Relaxed surfaces of Ag2TeSe2 (C2/m)

Miller indices refer to the conventional cell with roughly a = 8.4 Å, b = 3.9 Å, c = 7.8 Å, beta = 99.4°. A slab's termination, or an adsorbate's site, needn't be the most stable one. Unless it was free, the lattice is the bulk crystal's, which may come from another functional.

A (10-1) slab (20 Ag, 20 Se and 10 Te atoms), relaxed in r2SCAN+rVV10 with the first 24 atoms held:
50
Lattice="7.7082 0 0 0 10.2458 0 0 0 29.573" pbc="T T F"
Se 0 8.96 11.733
Se 3.854 8.96 11.733
Se 1.927 3.435 11.771
Se 5.781 3.435 11.771
Ag 1.927 1.078 12.85
Ag 5.781 1.078 12.85
Te 0 4.848 13.269
Te 3.854 4.848 13.269
Ag 1.927 8.618 13.689
Ag 5.781 8.618 13.689
Se 0 0.736 14.805
Se 3.854 0.736 14.805
Se 1.927 6.261 14.768
Se 5.781 6.261 14.768
Ag 0 8.625 15.884
Ag 3.854 8.625 15.884
Te 1.927 2.149 16.304
Te 5.781 2.149 16.304
Ag 0 5.919 16.723
Ag 3.854 5.919 16.723
Se 0 3.562 17.802
Se 3.854 3.562 17.802
Se 1.927 8.283 17.84
Se 5.781 8.283 17.84
Te 7.532 0.925 7.051
Se 5.338 1.772 8.05
Se 3.705 6.261 8.131
Ag 2.569 3.979 8.431
Ag 5.408 4.277 8.58
Se 7.677 6.217 8.61
Se 1.604 1.634 8.737
Ag 0.117 3.942 9.868
Te 1.95 7.599 10.022
Te 5.961 7.586 10.099
Ag 4.761 0.497 10.153
Ag 7.628 1.153 10.735
Ag 3.887 5.583 10.657
Ag 5.861 5.844 18.838
Ag 1.894 1.415 18.916
Ag 1.02 6.501 19.42
Te 7.528 9.657 19.474
Te 3.831 9.645 19.551
Ag 5.664 3.056 19.705
Se 4.177 5.363 20.836
Se 5.812 0.781 20.963
Ag 0.373 2.721 20.993
Ag 3.212 3.019 21.142
Se 2.076 0.736 21.442
Se 0.443 5.225 21.523
Te 5.958 6.072 22.522

A (10-1) slab (10 Ag, 10 Se and 5 Te atoms), relaxed in r2SCAN+rVV10 with the first 9 atoms held:
25
Lattice="3.8541 0 0 0 10.2458 0 0 0 28.4941" pbc="T T F"
Se 0 0.736 12.19
Se 1.927 6.261 12.153
Ag 0 8.625 13.269
Te 1.927 2.149 13.689
Ag 0 5.919 14.108
Se 0 3.562 15.187
Se 1.927 8.283 15.225
Ag 1.927 5.926 16.304
Te 0 9.696 16.723
Te 1.927 7.789 7.244
Ag 0 1.676 8.459
Ag 0 6.301 8.509
Se 1.927 3.453 8.995
Se 0 9.367 8.984
Ag 1.927 0.973 10.32
Te 0 4.725 10.699
Ag 1.927 8.496 10.867
Ag 1.927 3.401 17.576
Se 1.927 0.84 18.064
Se 0 5.595 18.196
Te 1.927 7.461 19.533
Ag 0 3.649 19.855
Ag 0 0.904 20.396
Se 0 8.603 20.975
Se 1.927 2.572 21.253

A (111) slab (20 Ag, 20 Se and 10 Te atoms), relaxed in r2SCAN+rVV10 with the first 24 atoms held:
50
Lattice="8.6714 0 0 -0.4829 8.9773 0 0 0 29.7935" pbc="T T F"
Se 5.976 0.519 11.666
Se 5.735 5.007 11.666
Ag 3.016 1.854 11.754
Ag 2.775 6.342 11.754
Se 0.982 1.044 13.446
Ag 3.701 4.198 13.357
Se 0.741 5.532 13.446
Ag 3.459 8.686 13.357
Te 6.958 1.562 14.095
Te 6.717 6.051 14.095
Se 4.263 2.081 14.744
Se 4.022 6.57 14.744
Ag 1.303 3.416 14.833
Ag 1.062 7.905 14.833
Ag 2.229 1.271 16.436
Ag 1.988 5.76 16.436
Se 7.941 2.606 16.524
Se 7.699 7.095 16.524
Te 5.245 3.125 17.174
Te 5.004 7.614 17.174
Se 2.55 3.644 17.823
Se 2.309 8.132 17.823
Ag 8.503 0.49 17.911
Ag 8.262 4.978 17.911
Se 4.204 2.315 7.301
Se 4.082 6.876 7.487
Te 1.77 2.688 7.917
Te 1.566 7.275 7.873
Ag 5.106 4.625 8.137
Se 7.289 8.424 8.423
Ag 5.213 0.321 8.548
Se 7.453 3.347 8.623
Ag 7.599 5.925 8.645
Ag 5.113 6.889 10.016
Se 2.379 3.845 10.17
Se 2.12 8.346 10.176
Ag 5.318 2.628 10.255
Te 8.619 0.032 10.821
Te 8.424 4.241 10.958
Ag 0.322 7.223 19.335
Se 6.198 4.091 19.527
Ag 6.053 1.529 19.837
Ag 0.042 2.871 19.79
Se 6.178 7.97 19.798
Ag 3.265 7.389 20.236
Te 3.257 4.703 20.269
Ag 8.519 0.331 20.82
Se 0.796 5.212 20.843
Te 3.879 0.712 21.57
Se 1.566 1.741 21.868

A (110) slab (10 Ag, 10 Se and 5 Te atoms), relaxed in r2SCAN+rVV10 with the first 13 atoms held:
25
Lattice="4.4951 0 0 -1.1865 7.6767 0 0 0 31.6166" pbc="T T F"
Ag 1.154 2.891 11.764
Te 1.656 7.421 12.336
Ag 3.345 4.275 12.908
Se 0.994 5.242 13.999
Se 1.853 1.669 14.145
Ag 3.997 2.636 15.236
Te 0.004 7.166 15.808
Ag 1.693 4.02 16.38
Se -0.659 4.986 17.471
Se 0.201 1.414 17.618
Ag 2.345 2.38 18.709
Te 2.847 6.911 19.281
Ag 0.041 3.764 19.853
Se 0.328 2.685 7.346
Ag 2.554 3.439 8.346
Te 0.038 0.452 8.666
Ag 0.334 4.591 9.562
Se 2.563 5.468 10.53
Se 3.536 1.82 10.648
Se 2.154 4.835 20.968
Se 3.127 1.188 21.087
Ag 0.861 2.064 22.055
Te 1.157 6.203 22.951
Ag 3.136 3.216 23.271
Se 0.867 3.97 24.271

A (20-3) slab (24 Ag, 24 Se and 12 Te atoms), relaxed in r2SCAN+rVV10 with the first 22 atoms held:
60
Lattice="7.7082 0 0 1.927 13.2956 0 0 0 28.4311" pbc="T T F"
Te 1.927 6.655 11.877
Te 5.781 6.655 11.877
Se 1.927 2.301 12.434
Se 5.781 2.301 12.434
Ag 3.854 13.056 12.947
Ag 7.708 13.056 12.947
Ag 3.854 10.23 13.146
Ag 7.708 10.23 13.146
Se 3.854 7.689 13.659
Se 7.708 7.689 13.659
Te 3.854 3.335 14.216
Te 7.708 3.335 14.216
Se 1.927 12.277 14.773
Se 5.781 12.277 14.773
Ag 1.927 9.736 15.285
Ag 5.781 9.736 15.285
Ag 1.927 6.91 15.485
Ag 5.781 6.91 15.485
Se 1.927 4.369 15.997
Se 5.781 4.369 15.997
Te 1.927 0.015 16.554
Te 5.781 0.015 16.554
Te 1.19 1.832 7.275
Se 5.768 9.053 7.842
Se 1.917 9.211 7.81
Se 6.516 1.501 8.281
Se 2.51 0.242 8.783
Ag 5.876 6.709 8.839
Ag 1.25 7.024 8.868
Ag 5.563 3.721 9.087
Se 3.56 5.294 9.107
Ag 2.902 2.777 9.382
Te 3.817 9.924 9.514
Te 7.639 10.11 9.498
Ag 8.867 13.142 10.166
Se 7.692 5.311 10.286
Ag 7.808 2.588 10.507
Ag 4.006 0.67 10.935
Se 1.951 11.121 11.433
Se 5.799 11.311 11.47
Ag 3.857 4.523 11.606
Ag 7.705 2.147 16.825
Se 7.69 8.654 16.962
Se 3.83 8.844 16.998
Ag 7.556 6 17.496
Ag 3.754 4.082 17.924
Se 3.87 1.359 18.145
Ag 4.622 6.823 18.265
Te 5.85 9.855 18.933
Te 1.965 10.042 18.917
Ag 0.952 3.893 19.049
Se 0.294 1.376 19.324
Ag 6 2.949 19.344
Se 1.344 6.428 19.648
Ag 4.531 12.942 19.563
Ag 7.613 13.256 19.592
Se 5.047 5.169 20.15
Se 3.864 10.754 20.621
Se 7.721 10.912 20.589
Te 2.664 4.838 21.156
